Relaxed crystal structures

HoCu3Cl6 (P31m), relaxed in r2SCAN:
{"group": "P31m", "cell": {"a": 6.586, "c": 6.338}, "sites": [["Ho", "1a", 0, 0, 0], ["Cu", "3c", 0.7692, 0, 0.4677], ["Cl", "3c", 0.3257, 0, 0.2671], ["Cl", "3c", 0.6613, 0, 0.7947]]}

HoCu3Cl6 (Pmn21), no spin, relaxed in r2SCAN:
{"group": "Pmn2_1", "cell": {"a": 11.117, "b": 6.628, "c": 6.315}, "sites": [["Ho", "2a", 0, 0.259, 0], ["Cu", "2a", 0, 1.0607, 0.4549], ["Cu", "4b", 0.1378, 0.3944, 0.4311], ["Cl", "2a", 0, 0.5888, 0.2531], ["Cl", "4b", 0.1669, 0.0967, 0.2506], ["Cl", "2a", 0, 0.933, 0.7758], ["Cl", "4b", 0.1738, 0.4296, 0.7799]]}

HoCu3I6 (Pmn21), relaxed in r2SCAN:
{"group": "Pmn2_1", "cell": {"a": 12.744, "b": 7.719, "c": 6.954}, "sites": [["Ho", "2a", 0, 0.2651, 0], ["Cu", "2a", 0, 1.0785, 0.4169], ["Cu", "4b", 0.1516, 0.4094, 0.3776], ["I", "2a", 0, 0.5936, 0.2432], ["I", "4b", 0.1719, 0.1016, 0.2402], ["I", "2a", 0, 0.9491, 0.7504], ["I", "4b", 0.1706, 0.4269, 0.7499]]}

LiHoCu2Cl6 (Pmn21), no spin, relaxed in r2SCAN:
{"group": "Pmn2_1", "cell": {"a": 11.187, "b": 6.684, "c": 6.296}, "sites": [["Ho", "2a", 0, 0.2522, 0], ["Li", "2a", 0, 0.9106, 0.4214], ["Cu", "4b", 0.1613, 0.3945, 0.4201], ["Cl", "2a", 0, 0.5745, 0.2707], ["Cl", "4b", 0.1591, 0.0916, 0.2586], ["Cl", "2a", 0, 0.9339, 0.7814], ["Cl", "4b", 0.171, 0.4284, 0.7791]]}

LiHoCu2Cl6 (Pmn21), relaxed in r2SCAN:
{"group": "Pmn2_1", "cell": {"a": 11.187, "b": 6.683, "c": 6.296}, "sites": [["Ho", "2a", 0, 0.2521, 0], ["Li", "2a", 0, 0.9106, 0.4214], ["Cu", "4b", 0.1616, 0.3948, 0.4198], ["Cl", "2a", 0, 0.5744, 0.2706], ["Cl", "4b", 0.1591, 0.0916, 0.2586], ["Cl", "2a", 0, 0.9338, 0.7814], ["Cl", "4b", 0.171, 0.4283, 0.7789]]}

HoCu3Cl6 (R3), relaxed in r2SCAN:
{"group": "R3", "cell": {"a": 6.662, "c": 18.758}, "sites": [["Ho", "3a", 0, 0, 0], ["Cu", "9b", 0.7767, 0.0125, 0.1553], ["Cl", "9b", 0.3184, -0.01, 0.0893], ["Cl", "9b", 0.6794, 0.0231, 0.9303]]}

HoCu3Br6 (R3), relaxed in r2SCAN:
{"group": "R3", "cell": {"a": 7.122, "c": 19.369}, "sites": [["Ho", "3a", 0, 0, 0], ["Cu", "9b", 0.7931, 0.0127, 0.1531], ["Br", "9b", 0.3197, -0.0125, 0.0881], ["Br", "9b", 0.6794, 0.0232, 0.9291]]}

HoCuSnCl6 (R3), relaxed in r2SCAN:
{"group": "R3", "cell": {"a": 6.701, "c": 19.326}, "sites": [["Ho", "3a", 0, 0, 0], ["Sn", "3a", 0, 0, 0.4844], ["Cu", "3a", 0, 0, 0.2555], ["Cl", "9b", 0.3254, -0.001, 0.0748], ["Cl", "9b", 0.6785, -0.0174, 0.9166]]}

HoCuSnCl6 (R3), relaxed in r2SCANh:
{"group": "R3", "cell": {"a": 6.708, "c": 19.357}, "sites": [["Ho", "3a", 0, 0, 0], ["Sn", "3a", 0, 0, 0.4843], ["Cu", "3a", 0, 0, 0.2562], ["Cl", "9b", 0.3237, -0.0036, 0.0748], ["Cl", "9b", 0.6795, -0.0166, 0.9171]]}

HoCuSnCl6 (R3), relaxed in PBEsol:
{"group": "R3", "cell": {"a": 6.634, "c": 19.051}, "sites": [["Ho", "3a", 0, 0, 0], ["Sn", "3a", 0, 0, 0.4857], ["Cu", "3a", 0, 0, 0.2533], ["Cl", "9b", 0.3287, 0.0022, 0.0735], ["Cl", "9b", 0.6781, -0.0178, 0.9142]]}

HoCuGeCl6 (R3), relaxed in r2SCAN:
{"group": "R3", "cell": {"a": 6.563, "c": 19.062}, "sites": [["Ho", "3a", 0, 0, 0], ["Ge", "3a", 0, 0, 0.4801], ["Cu", "3a", 0, 0, 0.2573], ["Cl", "9b", 0.3241, -0.0153, 0.0803], ["Cl", "9b", 0.6779, -0.0016, 0.9196]]}

HoCuSnCl6 (P3), relaxed in r2SCAN:
{"group": "P3", "cell": {"a": 6.699, "c": 6.401}, "sites": [["Ho", "1a", 0, 0, 0], ["Sn", "1b", "1/3", "2/3", 0.4489], ["Cu", "1c", "2/3", "1/3", 0.7723], ["Cl", "3d", 0.3313, 0.0041, 0.2214], ["Cl", "3d", 0.696, 0.0177, 0.7488]]}

HoCuSnCl6 (P3), relaxed in r2SCAN:
{"group": "P3", "cell": {"a": 7.093, "c": 6.051}, "sites": [["Ho", "1a", 0, 0, 0], ["Sn", "1b", "1/3", "2/3", -0.0483], ["Cu", "1c", "2/3", "1/3", 0.7602], ["Cl", "3d", 0.2809, -0.0649, 0.2204], ["Cl", "3d", 0.7347, 0.0594, 0.7392]]}

HoCuSnCl6 (R-3), relaxed in r2SCAN:
{"group": "R-3", "cell": {"a": 7.121, "c": 36.004}, "sites": [["Ho", "6c", 0, 0, 0.4177], ["Sn", "6c", 0, 0, 0.7441], ["Cu", "6c", 0, 0, 0.0381], ["Cl", "18f", 0.6072, 0.5967, 0.1218], ["Cl", "18f", 0.0686, 0.7254, 0.0405]]}
